Relaxed surfaces of NaLi7Zn4Ge4S8Se8 (P1)

Miller indices refer to the conventional cell with roughly a = 7.7 Å, b = 7.1 Å, c = 12.7 Å, alpha = 90.0°, beta = 90.0°, gamma = 90.0°. A slab's termination, or an adsorbate's site, needn't be the most stable one. Unless it was free, the lattice is the bulk crystal's, which may come from another functional.

A (010) slab (8 Ge, 14 Li, 2 Na, 16 S, 16 Se and 8 Zn atoms), relaxed in r2SCAN+rVV10 with the first 32 atoms held:
64
Lattice="7.7222 0 0 -0.0028 12.6671 0 0 0 26.7261" pbc="T T F"
S 7.712 3.921 10.736
Zn 0.037 6.263 10.76
S 0.036 10.275 10.783
Zn 0.02 12.611 10.824
S 3.856 4.052 10.95
Ge 3.814 6.288 10.906
S 3.848 10.374 10.989
Ge 3.858 12.603 10.96
Se 5.764 7.117 11.912
Li 5.817 3.206 12.046
Se 1.97 0.708 12.147
Se 5.772 0.659 12.147
Li 1.891 3.253 12.065
Li 1.902 9.541 12.119
Li 5.834 9.653 12.082
Se 1.943 6.982 12.178
Na 5.664 6.482 14.548
Se 5.773 3.707 14.602
Se 1.863 3.795 14.632
Se 1.877 10.238 14.634
Li 5.74 0.045 14.698
Li 1.95 0.105 14.687
Li 1.89 6.322 14.65
Se 5.79 10.138 14.667
S 7.707 0.827 15.829
Ge 7.68 3.056 15.821
S 0.075 7.244 15.828
Ge 0.007 9.46 15.852
S 3.843 0.737 16.031
Zn 3.818 3.077 15.983
S 3.628 7.141 16.026
Zn 3.797 9.472 15.996
Na 5.705 6.569 7.139
Se 1.89 3.708 7.404
Se 5.803 3.685 7.374
Se 1.907 10.15 7.428
Se 5.819 10.045 7.454
Li 5.772 12.543 7.846
Li 1.885 6.148 7.88
Li 1.944 12.61 7.86
S 7.71 0.859 8.712
Ge 7.694 3.113 8.652
S 0.02 7.235 8.681
Ge 0.037 9.472 8.697
Zn 3.866 3.17 8.803
Zn 3.825 9.499 8.842
S 3.873 0.78 8.909
S 3.728 7.135 8.868
S 7.665 3.945 17.854
S 7.709 10.286 17.908
Zn 7.698 0.001 17.995
Zn 7.681 6.34 17.956
S 3.802 4.049 18.06
Ge 3.758 6.308 18.088
S 3.816 10.381 18.109
Ge 3.822 12.637 18.126
Li 1.861 3.083 18.929
Li 5.748 3.075 18.92
Li 5.771 9.401 18.918
Li 1.886 9.349 18.955
Se 5.69 6.928 19.293
Se 1.929 0.611 19.371
Se 5.731 0.599 19.363
Se 1.886 6.874 19.409

A (230) slab (24 Ge, 42 Li, 6 Na, 48 S, 48 Se and 24 Zn atoms), relaxed in r2SCAN+rVV10 with the first 72 atoms held:
192
Lattice="12.6671 0 0 -0.0072 27.2771 0 0 0 28.9964" pbc="T T F"
Li 0.106 7.472 11.647
Li 0.043 21.176 11.619
S 7.139 23.67 11.646
Zn 3.075 23.486 11.708
Zn 9.47 23.51 11.709
S 0.735 23.491 11.762
S 3.917 10.842 13.317
Se 7.113 13.116 13.3
Zn 6.259 10.813 13.362
S 10.27 10.826 13.381
Zn 12.607 10.86 13.408
Li 3.202 13.142 13.441
Ge 6.28 24.6 13.443
Li 3.245 26.846 13.423
Na 6.483 4.233 13.472
Li 9.649 13.145 13.481
Se 0.655 13.234 13.504
S 4.044 24.588 13.501
S 10.366 24.614 13.532
Ge 12.595 24.589 13.512
Se 0.701 26.822 13.534
Se 6.974 26.861 13.547
Li 9.533 26.864 13.475
Li 0.045 4.248 13.64
Se 3.707 4.169 13.576
Se 10.139 4.187 13.641
Se 3.791 17.864 13.575
Li 6.319 17.85 13.605
Se 10.234 17.853 13.585
S 0.824 20.092 13.612
Ge 3.053 20.11 13.592
Ge 9.457 20.084 13.644
Zn 3.078 6.557 13.729
Zn 9.472 6.581 13.73
S 7.142 6.741 13.667
Li 0.101 17.82 13.668
S 7.241 20.013 13.659
S 0.738 6.562 13.783
S 3.912 21.19 15.338
Se 7.108 23.465 15.321
Li 3.248 9.917 15.444
Zn 6.254 21.162 15.383
S 10.266 21.174 15.402
Zn 12.602 21.209 15.429
S 4.047 7.659 15.522
Ge 6.283 7.671 15.463
Ge 12.598 7.661 15.533
Li 9.536 9.935 15.496
Na 6.478 14.582 15.493
Li 3.197 23.49 15.462
Li 9.645 23.493 15.502
Se 0.651 23.582 15.524
Se 3.794 0.935 15.596
Li 6.322 0.922 15.626
Se 10.237 0.924 15.606
S 0.827 3.164 15.633
Ge 3.056 3.181 15.612
S 10.369 7.685 15.553
Se 0.703 9.893 15.555
Se 6.977 9.932 15.568
Se 3.703 14.518 15.596
Li 0.104 0.891 15.688
S 7.244 3.085 15.68
Ge 9.46 3.155 15.665
Se 10.134 14.535 15.661
Li 0.041 14.596 15.66
Zn 3.074 16.905 15.749
S 7.138 17.09 15.687
S 0.733 16.91 15.803
Zn 9.468 16.93 15.751
Se 7.111 6.536 17.341
S 3.915 4.261 17.358
Na 6.512 0.561 7.207
Se 3.635 0.343 7.475
S 7.153 3.155 7.451
Se 10.028 0.406 7.561
S 0.721 2.985 7.671
Li 12.525 0.808 7.884
Zn 2.868 2.48 8.195
Zn 9.195 2.556 8.24
Na 6.547 10.81 9.231
Ge 6.322 4.032 9.318
S 4.043 4.001 9.374
Se 6.88 6.265 9.402
S 10.368 4.044 9.469
Ge 12.642 4.045 9.489
Se 0.583 6.254 9.455
Se 3.655 10.661 9.494
S 7.134 13.435 9.534
Se 3.659 24.379 9.467
Se 10.114 24.383 9.482
S 7.191 26.694 9.525
Li 3.052 6.173 9.592
Li 9.351 6.197 9.624
Se 10.043 10.723 9.582
Ge 3.062 26.644 9.551
Ge 9.426 26.618 9.606
S 0.813 26.748 9.58
S 0.729 13.285 9.702
Li 6.107 24.677 9.837
Li 12.562 11.085 9.9
Li 12.568 24.631 9.884
Zn 2.882 12.801 10.219
Zn 9.204 12.875 10.255
Se 7.11 2.804 11.196
S 3.909 0.51 11.277
Zn 6.261 0.508 11.338
S 10.24 0.495 11.339
Na 6.542 21.012 11.303
Zn 12.59 0.56 11.423
Li 3.225 2.858 11.407
S 4.045 14.301 11.429
Ge 6.326 14.327 11.406
Se 0.655 2.908 11.477
Li 9.656 2.861 11.457
S 10.37 14.352 11.493
Ge 12.646 14.359 11.514
Se 0.579 16.572 11.469
Se 6.874 16.564 11.494
Se 3.629 21.069 11.506
Se 3.849 7.506 11.599
Li 6.391 7.468 11.554
Se 10.244 7.514 11.595
S 0.843 9.735 11.601
Ge 3.082 9.729 11.584
S 7.206 9.703 11.576
Ge 9.426 9.719 11.649
Li 3.047 16.473 11.595
Li 9.344 16.502 11.648
Se 10.067 21.09 11.573
Li 9.576 6.446 17.321
Li 3.052 6.47 17.271
S 10.296 4.212 17.423
Zn 6.288 4.256 17.415
Zn -0.001 4.329 17.45
Ge 12.599 18.047 17.533
S 4.044 18.056 17.507
Ge 6.287 18.079 17.475
Se 0.733 20.255 17.536
Li 3.289 20.341 17.501
Se 0.571 6.717 17.607
Se 3.686 11.187 17.645
Li 6.161 11.226 17.587
Li 12.57 11.227 17.56
Ge 3.106 13.406 17.606
S 10.362 18.059 17.562
Se 7.011 20.321 17.563
Li 9.584 20.349 17.564
Se 3.828 24.848 17.613
Se 10.099 11.173 17.663
S 0.832 13.419 17.678
Ge 9.497 13.386 17.671
Na 6.703 24.731 17.718
Se 10.015 24.829 17.748
Li 12.626 24.89 17.659
Zn 3.084 27.178 17.735
Zn 9.433 27.245 17.749
S 7.095 0.104 17.801
S 7.231 13.342 17.83
S 0.725 27.229 17.829
Zn 6.063 14.942 18.881
Zn 12.409 14.954 18.903
Li 3.086 16.696 19.194
Li 9.424 16.663 19.225
Li 9.317 3.137 19.286
Li 3.062 3.161 19.265
S 3.902 14.494 19.392
S 4.014 1.049 19.538
Ge 12.62 1.145 19.549
Ge 6.263 1.181 19.548
S 10.273 14.475 19.462
Se 6.935 17.077 19.516
S 10.367 1.051 19.581
Se 0.6 17.079 19.583
Li 6.152 21.516 19.636
Li 12.642 21.563 19.585
Ge 3.129 23.765 19.609
Se 0.594 3.395 19.651
Se 6.841 3.449 19.681
Se 3.677 21.537 19.705
S 0.851 23.782 19.651
Se 10.166 21.49 19.758
Ge 9.509 23.683 19.814
S 7.259 23.582 20.118
Zn 12.446 25.303 20.913
Zn 6.059 25.287 20.971
Li 3.061 27.016 21.251
Li 9.395 26.959 21.255
S 3.886 24.827 21.426
S 10.332 24.812 21.547
Se 0.602 0.157 21.599
Se 6.92 0.152 21.579

A (1-10) slab (8 Ge, 14 Li, 2 Na, 16 S, 16 Se and 8 Zn atoms), relaxed in r2SCAN+rVV10 with the first 31 atoms held:
64
Lattice="10.4876 0 0 -0.0095 12.6671 0 0 0 24.1358" pbc="T T F"
S 4.086 0.83 9.907
Ge 4.059 3.059 9.919
Ge 4.112 9.463 9.908
Se 1.832 3.708 10.324
Li 1.875 0.047 10.417
Na 1.713 6.484 10.358
Se 1.885 10.14 10.359
Se 7.864 0.708 11.114
Li 7.749 3.252 11.107
Li 7.79 9.54 11.138
Se 7.862 6.981 11.155
S 5.451 3.919 11.427
Zn 5.5 6.261 11.412
S 5.513 10.273 11.429
Zn 5.528 12.609 11.47
S 1.392 0.739 12.685
Zn 1.34 3.079 12.666
Zn 1.33 9.473 12.69
S 1.227 7.143 12.826
Li 9.579 0.105 12.989
Se 9.475 3.795 13.006
Li 9.506 6.323 13.001
Se 9.483 10.238 12.998
Se 4.823 7.114 13.614
Li 4.955 3.204 13.677
Li 4.988 9.651 13.69
Se 4.992 0.657 13.782
S 2.771 4.049 14.209
Ge 2.71 6.285 14.204
S 2.789 10.371 14.241
Ge 2.775 12.6 14.213
S 7.204 0.75 7.37
S 7.07 7.084 7.362
Se 4.606 3.7 7.711
Se 4.604 10.156 7.707
Li 4.976 6.204 7.881
Zn 6.84 2.89 8.006
Zn 6.795 9.237 7.978
Li 5.057 12.626 7.951
Se 0.095 6.963 8.192
Se 0.255 0.481 8.475
Li 0.148 2.955 8.589
Li 0.183 9.427 8.565
S 8.526 4.056 8.929
Ge 8.501 6.346 8.912
S 8.502 10.346 8.944
Ge 8.553 12.624 8.959
S 4.173 7.238 9.816
S 8.763 0.873 15.194
Ge 8.707 3.166 15.176
S 8.826 7.205 15.189
Ge 8.804 9.465 15.151
Li 6.639 12.467 15.506
Se 6.549 3.774 15.597
Se 6.604 9.97 15.658
Na 6.308 6.653 16.005
Li 1.74 3.087 16.108
Zn 0.023 6.066 16.136
Li 1.766 9.376 16.134
Zn -0.009 12.422 16.102
Se 2.215 0.614 16.4
Se 2.26 6.892 16.45
S 10.119 3.924 16.747
S 10.158 10.27 16.735

A (110) slab (8 Ge, 14 Li, 2 Na, 16 S, 16 Se and 8 Zn atoms), relaxed in r2SCAN+rVV10 with the first 32 atoms held:
64
Lattice="10.5439 0 0 0.0054 12.6671 0 0 0 24.2323" pbc="T T F"
S 0.774 0.833 10.025
Ge 0.761 3.062 10.002
S 0.845 7.25 10.086
Ge 0.779 9.465 10.058
Se 2.969 3.799 10.416
Li 2.978 6.327 10.448
Se 2.981 10.242 10.428
Li 2.993 0.109 10.515
Se 7.683 7.118 11.056
Se 7.526 0.661 11.233
Li 7.629 3.207 11.19
Li 7.621 9.655 11.228
S 9.911 3.921 11.508
Zn 9.931 6.263 11.558
S 9.917 10.275 11.575
Zn 9.879 12.611 11.595
S 3.326 7.145 12.638
Zn 3.493 3.081 12.734
Zn 3.472 9.475 12.73
S 3.477 0.741 12.786
Na 5.824 6.485 12.927
Se 5.866 3.709 13.041
Li 5.775 0.047 13.089
Se 5.839 10.141 13.102
Li 10.41 3.253 13.773
Li 10.385 9.54 13.821
Se 10.412 0.708 13.887
Se 10.374 6.982 13.892
Ge 2.068 6.286 14.223
S 2.068 4.05 14.282
S 2.039 10.373 14.308
Ge 2.068 12.601 14.293
S 8.097 7.122 7.306
S 8.187 0.728 7.485
Na 0.192 6.547 7.578
Se 0.246 3.649 7.779
Se 0.18 10.044 7.839
Zn 8.553 2.883 8.08
Zn 8.486 9.2 8.105
Li 10.32 12.568 8.089
Se 4.633 0.572 8.6
Se 4.641 6.883 8.625
Li 4.709 3.036 8.737
Li 4.68 9.351 8.781
S 6.862 4.047 9.003
Ge 6.852 6.328 8.97
S 6.813 10.371 9.052
Ge 6.804 12.648 9.068
Ge 6.584 3.109 15.223
S 6.557 0.834 15.284
Ge 6.596 9.498 15.291
S 6.622 7.232 15.446
Li 8.737 6.156 15.633
Li 8.73 12.575 15.603
Se 8.756 3.683 15.686
Se 8.767 10.108 15.704
Li 3.071 3.084 16.196
Zn 4.864 6.064 16.205
Li 3.093 9.429 16.206
Zn 4.842 12.405 16.22
Se 2.654 6.943 16.415
Se 2.625 0.598 16.488
S 5.197 3.903 16.789
S 5.197 10.268 16.854

A (010) slab (12 Ge, 21 Li, 3 Na, 24 S, 24 Se and 12 Zn atoms), relaxed in r2SCAN+rVV10 with the first 32 atoms held:
96
Lattice="7.7222 0 0 -0.0028 12.6671 0 0 0 33.8638" pbc="T T F"
Na 5.664 6.482 14.548
Se 5.773 3.707 14.602
Se 1.863 3.795 14.632
Se 1.877 10.238 14.634
Li 5.74 0.045 14.698
Li 1.95 0.105 14.687
Li 1.89 6.322 14.65
Se 5.79 10.138 14.667
S 7.707 0.827 15.829
Ge 7.68 3.056 15.821
S 0.075 7.244 15.828
Ge 0.007 9.46 15.852
S 3.843 0.737 16.031
Zn 3.818 3.077 15.983
S 3.628 7.141 16.026
Zn 3.797 9.472 15.996
S 7.674 3.915 17.874
Zn -0.001 6.257 17.897
S -0.003 10.269 17.921
Ge 3.776 6.282 18.044
Zn 7.704 12.605 17.962
S 3.817 4.046 18.087
S 3.81 10.368 18.127
Ge 3.82 12.597 18.098
Se 5.726 7.11 19.05
Li 1.853 3.247 19.203
Li 5.779 3.199 19.184
Li 5.796 9.647 19.22
Se 1.932 0.702 19.285
Se 5.734 0.653 19.285
Se 1.904 6.976 19.316
Li 1.863 9.535 19.257
Na 5.734 6.553 7.104
Se 1.906 3.701 7.389
Se 5.818 3.666 7.354
Se 5.833 10.062 7.431
Se 1.925 10.155 7.411
Li 1.91 6.14 7.9
Li 1.958 12.61 7.886
Li 5.783 12.553 7.868
Ge 7.709 3.107 8.635
S 0.002 0.857 8.744
S 0.033 7.24 8.661
Ge 0.049 9.478 8.668
Zn 3.882 3.162 8.788
S 3.771 7.14 8.845
Zn 3.844 9.508 8.823
S 3.885 0.779 8.944
S 0.004 3.939 10.709
Zn 0.035 6.273 10.748
S 0.04 10.277 10.754
S 3.878 4.063 10.927
Ge 3.863 6.294 10.884
Zn 0.024 12.613 10.868
S 3.856 10.377 10.979
Ge 3.865 12.605 11.001
Se 5.787 7.13 11.924
Li 5.839 3.221 12.034
Li 1.904 3.276 12.048
Se 1.971 6.992 12.132
Li 1.904 9.55 12.108
Li 5.847 9.666 12.075
Se 1.976 0.72 12.175
Se 5.778 0.666 12.181
Se 1.802 3.848 21.727
Se 5.711 3.751 21.694
Na 5.598 6.539 21.719
Li 1.898 0.11 21.837
Li 5.677 0.066 21.848
Se 5.73 10.148 21.776
Se 1.816 10.233 21.752
Li 1.861 6.391 21.874
Ge 7.619 3.094 22.905
S 7.651 0.865 22.954
Ge 7.662 9.474 22.973
Zn 3.755 3.109 23.061
S 0.001 7.264 23.066
Zn 3.741 9.509 23.123
S 3.782 0.771 23.177
S 3.616 7.185 23.3
S 7.608 3.966 24.955
S 7.644 10.321 25.024
Zn 7.638 0.036 25.126
S 3.751 4.061 25.175
Zn 7.624 6.348 25.19
S 3.758 10.415 25.241
Ge 3.766 0.003 25.275
Ge 3.721 6.311 25.335
Li 1.802 3.106 26.04
Li 5.698 3.095 26.036
Li 5.713 9.397 26.039
Li 1.823 9.343 26.058
Se 1.865 0.641 26.51
Se 5.677 0.629 26.504
Se 1.834 6.872 26.64
Se 5.647 6.925 26.552
